Relaxed structures from a DFT study of BH2 adsorbed on Rh(111) precovered with 7.0 Cl per nm²

They can include metastable forms and reference structures, such as a clean host or a free molecule. Learned potentials proposed many of the starting structures, and made any amorphous part.

A slab (BCl7H2Rh64), relaxed in rev-vdW-DF2 with the first 32 atoms held:
74
Lattice="10.7803 0 0 -5.3901 9.336 0 0 0 22.5" pbc="T T F"
Rh 0 1.556 6
Rh 2.695 1.556 6
Rh 5.39 1.556 6
Rh 8.085 1.556 6
Rh -1.347 3.89 6
Rh 1.347 3.89 6
Rh 4.043 3.89 6
Rh 6.738 3.89 6
Rh -2.695 6.224 6
Rh 0 6.224 6
Rh 2.695 6.224 6
Rh 5.39 6.224 6
Rh -4.043 8.558 6
Rh -1.348 8.558 6
Rh 1.348 8.558 6
Rh 4.043 8.558 6
Rh 1.347 0.778 8.2
Rh 4.043 0.778 8.2
Rh 6.738 0.778 8.2
Rh 9.433 0.778 8.2
Rh 0 3.112 8.2
Rh 2.695 3.112 8.2
Rh 5.39 3.112 8.2
Rh 8.085 3.112 8.2
Rh -1.347 5.446 8.2
Rh 1.347 5.446 8.2
Rh 4.043 5.446 8.2
Rh 6.738 5.446 8.2
Rh -2.695 7.78 8.2
Rh 0 7.78 8.2
Rh 2.695 7.78 8.2
Rh 5.39 7.78 8.2
Rh 0.002 0.016 10.381
Rh 5.384 0.014 10.381
Rh 1.345 2.33 10.363
Rh 4.038 2.33 10.366
Rh 6.737 2.333 10.372
Rh 9.426 2.332 10.37
Rh 2.693 4.649 10.395
Rh 0.001 4.678 10.382
Rh 5.387 4.679 10.382
Rh 8.083 4.656 10.399
Rh -4.035 6.997 10.368
Rh -1.359 6.997 10.365
Rh 1.347 7.002 10.368
Rh 4.038 7.003 10.368
Rh -2.698 9.298 10.396
Rh 2.691 9.322 10.401
Rh -0.014 1.562 12.528
Rh 5.395 1.558 12.525
Rh -1.375 3.896 12.549
Rh 4.021 3.894 12.55
Rh -0.003 6.221 12.519
Rh 5.388 6.223 12.518
Rh 4.013 8.561 12.544
Rh 8.084 1.53 12.564
Rh 2.692 1.575 12.57
Rh 1.363 3.9 12.552
Rh 6.76 3.9 12.556
Rh -2.694 6.195 12.553
Rh 2.696 6.193 12.56
Rh -4.04 8.575 12.645
Rh -1.358 8.567 12.65
Rh 1.372 8.563 12.551
B 2.691 0.094 14.037
H 2.681 1.565 14.204
Cl 0.001 3.078 14.406
Cl 5.36 3.075 14.404
Cl 0.024 7.726 14.413
Cl 5.341 7.735 14.408
Cl 8.052 0.939 14.779
Cl -2.732 5.565 14.762
Cl 2.672 5.619 14.783
H -2.7 9.141 15.204

A slab (BCl7H2Rh64), relaxed in rev-vdW-DF2 with the first 32 atoms held:
74
Lattice="10.7803 0 0 -5.3901 9.336 0 0 0 22.5" pbc="T T F"
Rh 0 1.556 6
Rh 2.695 1.556 6
Rh 5.39 1.556 6
Rh 8.085 1.556 6
Rh -1.347 3.89 6
Rh 1.347 3.89 6
Rh 4.043 3.89 6
Rh 6.738 3.89 6
Rh -2.695 6.224 6
Rh 0 6.224 6
Rh 2.695 6.224 6
Rh 5.39 6.224 6
Rh -4.043 8.558 6
Rh -1.348 8.558 6
Rh 1.348 8.558 6
Rh 4.043 8.558 6
Rh 1.347 0.778 8.2
Rh 4.043 0.778 8.2
Rh 6.738 0.778 8.2
Rh 9.433 0.778 8.2
Rh 0 3.112 8.2
Rh 2.695 3.112 8.2
Rh 5.39 3.112 8.2
Rh 8.085 3.112 8.2
Rh -1.347 5.446 8.2
Rh 1.347 5.446 8.2
Rh 4.043 5.446 8.2
Rh 6.738 5.446 8.2
Rh -2.695 7.78 8.2
Rh 0 7.78 8.2
Rh 2.695 7.78 8.2
Rh 5.39 7.78 8.2
Rh 0.011 0.019 10.399
Rh 5.379 0.024 10.376
Rh -1.349 2.349 10.38
Rh 1.343 2.327 10.363
Rh 4.042 2.349 10.381
Rh 6.734 2.338 10.369
Rh -0.006 4.68 10.384
Rh 2.686 4.657 10.378
Rh 5.38 4.684 10.392
Rh 8.075 4.661 10.383
Rh -4.039 7.001 10.373
Rh -1.362 7.005 10.353
Rh 1.343 7.001 10.363
Rh 4.043 7.022 10.38
Rh -2.692 9.306 10.399
Rh 2.692 9.333 10.372
Rh 8.082 1.544 12.539
Rh 0.007 1.583 12.538
Rh 5.401 1.579 12.536
Rh 1.332 3.882 12.547
Rh -2.705 6.21 12.531
Rh 0.012 6.226 12.512
Rh 2.687 6.212 12.542
Rh 5.405 6.251 12.528
Rh 1.364 8.554 12.515
Rh 2.709 1.575 12.557
Rh -1.395 3.917 12.569
Rh 3.999 3.919 12.566
Rh 6.727 3.87 12.554
Rh -1.336 8.572 12.645
Rh 4.007 8.584 12.554
Rh -4.039 8.559 12.683
B 2.735 0.11 14.037
H 2.8 1.569 14.188
Cl 0.091 7.742 14.428
Cl 8.61 0.385 14.547
Cl 5.848 2.752 14.543
Cl 0.356 2.864 14.529
Cl -2.187 5.123 14.564
Cl 3.193 5.127 14.565
Cl 5.841 7.394 14.569
H -2.618 9.179 15.208

A slab (BCl7H2Rh64), relaxed in rev-vdW-DF2 with the first 32 atoms held:
74
Lattice="10.7803 0 0 -5.3901 9.336 0 0 0 22.5" pbc="T T F"
Rh 0 1.556 6
Rh 2.695 1.556 6
Rh 5.39 1.556 6
Rh 8.085 1.556 6
Rh -1.347 3.89 6
Rh 1.347 3.89 6
Rh 4.043 3.89 6
Rh 6.738 3.89 6
Rh -2.695 6.224 6
Rh 0 6.224 6
Rh 2.695 6.224 6
Rh 5.39 6.224 6
Rh -4.043 8.558 6
Rh -1.348 8.558 6
Rh 1.348 8.558 6
Rh 4.043 8.558 6
Rh 1.347 0.778 8.2
Rh 4.043 0.778 8.2
Rh 6.738 0.778 8.2
Rh 9.433 0.778 8.2
Rh 0 3.112 8.2
Rh 2.695 3.112 8.2
Rh 5.39 3.112 8.2
Rh 8.085 3.112 8.2
Rh -1.347 5.446 8.2
Rh 1.347 5.446 8.2
Rh 4.043 5.446 8.2
Rh 6.738 5.446 8.2
Rh -2.695 7.78 8.2
Rh 0 7.78 8.2
Rh 2.695 7.78 8.2
Rh 5.39 7.78 8.2
Rh 0.002 0.016 10.38
Rh 5.384 0.014 10.381
Rh 1.345 2.329 10.363
Rh 4.038 2.33 10.366
Rh 6.737 2.333 10.372
Rh 9.425 2.332 10.371
Rh 2.693 4.649 10.395
Rh 0 4.678 10.382
Rh 5.387 4.679 10.382
Rh 8.083 4.655 10.399
Rh -4.035 6.997 10.368
Rh -1.359 6.997 10.365
Rh 1.347 7.002 10.368
Rh 4.037 7.003 10.368
Rh -2.698 9.298 10.396
Rh 2.691 9.321 10.401
Rh -0.014 1.562 12.528
Rh 5.395 1.558 12.525
Rh -1.375 3.895 12.549
Rh 4.021 3.893 12.55
Rh -0.003 6.22 12.52
Rh 5.388 6.222 12.518
Rh 4.012 8.56 12.544
Rh 8.084 1.529 12.564
Rh 2.692 1.574 12.571
Rh 1.363 3.899 12.552
Rh 6.759 3.899 12.556
Rh -2.694 6.194 12.553
Rh 2.696 6.192 12.56
Rh -4.041 8.573 12.643
Rh -1.358 8.566 12.65
Rh 1.372 8.563 12.551
B 2.691 0.094 14.037
H 2.68 1.566 14.206
Cl 0.001 3.076 14.406
Cl 5.359 3.076 14.404
Cl 0.022 7.724 14.413
Cl 5.34 7.735 14.408
Cl 8.048 0.938 14.779
Cl -2.732 5.565 14.763
Cl 2.671 5.628 14.785
H -2.701 9.138 15.203

A slab (BCl7H2Rh64), relaxed in rev-vdW-DF2 with the first 32 atoms held:
74
Lattice="10.7803 0 0 -5.3901 9.336 0 0 0 22.5" pbc="T T F"
Rh 0 1.556 6
Rh 2.695 1.556 6
Rh 5.39 1.556 6
Rh 8.085 1.556 6
Rh -1.347 3.89 6
Rh 1.347 3.89 6
Rh 4.043 3.89 6
Rh 6.738 3.89 6
Rh -2.695 6.224 6
Rh 0 6.224 6
Rh 2.695 6.224 6
Rh 5.39 6.224 6
Rh -4.043 8.558 6
Rh -1.348 8.558 6
Rh 1.348 8.558 6
Rh 4.043 8.558 6
Rh 1.347 0.778 8.2
Rh 4.043 0.778 8.2
Rh 6.738 0.778 8.2
Rh 9.433 0.778 8.2
Rh 0 3.112 8.2
Rh 2.695 3.112 8.2
Rh 5.39 3.112 8.2
Rh 8.085 3.112 8.2
Rh -1.347 5.446 8.2
Rh 1.347 5.446 8.2
Rh 4.043 5.446 8.2
Rh 6.738 5.446 8.2
Rh -2.695 7.78 8.2
Rh 0 7.78 8.2
Rh 2.695 7.78 8.2
Rh 5.39 7.78 8.2
Rh 0.006 0.015 10.402
Rh 5.379 0.018 10.374
Rh -1.348 2.348 10.38
Rh 1.343 2.329 10.364
Rh 4.035 2.336 10.361
Rh 6.734 2.335 10.366
Rh 0.003 4.679 10.39
Rh 2.694 4.655 10.406
Rh 5.379 4.686 10.382
Rh 8.08 4.661 10.377
Rh -4.039 7.003 10.37
Rh -1.358 7.003 10.354
Rh 1.345 6.998 10.365
Rh 4.038 7.017 10.388
Rh -2.698 9.302 10.395
Rh 2.69 9.329 10.377
Rh 8.076 1.549 12.544
Rh 0.003 1.584 12.537
Rh 5.396 1.56 12.522
Rh 6.742 3.889 12.528
Rh -2.703 6.213 12.528
Rh 0.011 6.223 12.514
Rh 5.39 6.244 12.528
Rh 1.353 8.561 12.522
Rh 2.698 1.569 12.551
Rh -1.393 3.916 12.571
Rh 1.355 3.887 12.566
Rh 4.023 3.899 12.555
Rh 2.699 6.194 12.567
Rh -1.348 8.569 12.647
Rh 3.996 8.582 12.564
Rh -4.046 8.557 12.68
B 2.715 0.104 14.04
H 2.758 1.551 14.188
Cl 5.396 3.049 14.42
Cl 0.028 7.745 14.422
Cl 0.339 2.883 14.518
Cl 8.521 0.424 14.558
Cl -2.284 5.079 14.561
Cl 5.769 7.412 14.55
Cl 2.74 5.724 14.806
H -2.65 9.167 15.21

A slab (BCl7H2Rh64), relaxed in rev-vdW-DF2 with the first 32 atoms held:
74
Lattice="10.7803 0 0 -5.3901 9.336 0 0 0 22.5" pbc="T T F"
Rh 0 1.556 6
Rh 2.695 1.556 6
Rh 5.39 1.556 6
Rh 8.085 1.556 6
Rh -1.347 3.89 6
Rh 1.347 3.89 6
Rh 4.043 3.89 6
Rh 6.738 3.89 6
Rh -2.695 6.224 6
Rh 0 6.224 6
Rh 2.695 6.224 6
Rh 5.39 6.224 6
Rh -4.043 8.558 6
Rh -1.348 8.558 6
Rh 1.348 8.558 6
Rh 4.043 8.558 6
Rh 1.347 0.778 8.2
Rh 4.043 0.778 8.2
Rh 6.738 0.778 8.2
Rh 9.433 0.778 8.2
Rh 0 3.112 8.2
Rh 2.695 3.112 8.2
Rh 5.39 3.112 8.2
Rh 8.085 3.112 8.2
Rh -1.347 5.446 8.2
Rh 1.347 5.446 8.2
Rh 4.043 5.446 8.2
Rh 6.738 5.446 8.2
Rh -2.695 7.78 8.2
Rh 0 7.78 8.2
Rh 2.695 7.78 8.2
Rh 5.39 7.78 8.2
Rh 0.006 0.015 10.402
Rh 5.379 0.018 10.373
Rh -1.348 2.348 10.38
Rh 1.343 2.329 10.364
Rh 4.035 2.337 10.361
Rh 6.734 2.336 10.366
Rh 0.003 4.679 10.39
Rh 2.694 4.655 10.406
Rh 5.379 4.687 10.382
Rh 8.08 4.661 10.377
Rh -4.039 7.003 10.37
Rh -1.358 7.003 10.354
Rh 1.346 6.998 10.365
Rh 4.038 7.018 10.388
Rh -2.698 9.302 10.395
Rh 2.691 9.329 10.377
Rh 8.076 1.549 12.544
Rh 0.003 1.585 12.538
Rh 5.397 1.56 12.521
Rh 6.743 3.889 12.528
Rh -2.702 6.213 12.527
Rh 0.011 6.223 12.514
Rh 5.39 6.244 12.529
Rh 1.353 8.561 12.522
Rh 2.699 1.569 12.552
Rh -1.392 3.916 12.572
Rh 1.356 3.887 12.566
Rh 4.024 3.899 12.555
Rh 2.699 6.195 12.567
Rh -1.348 8.569 12.646
Rh 3.996 8.583 12.564
Rh -4.046 8.557 12.68
B 2.715 0.1 14.04
H 2.764 1.55 14.187
Cl 5.402 3.05 14.42
Cl 0.027 7.748 14.422
Cl 0.339 2.883 14.519
Cl 8.525 0.424 14.558
Cl -2.278 5.083 14.562
Cl 5.771 7.411 14.551
Cl 2.737 5.72 14.805
H -2.649 9.177 15.213
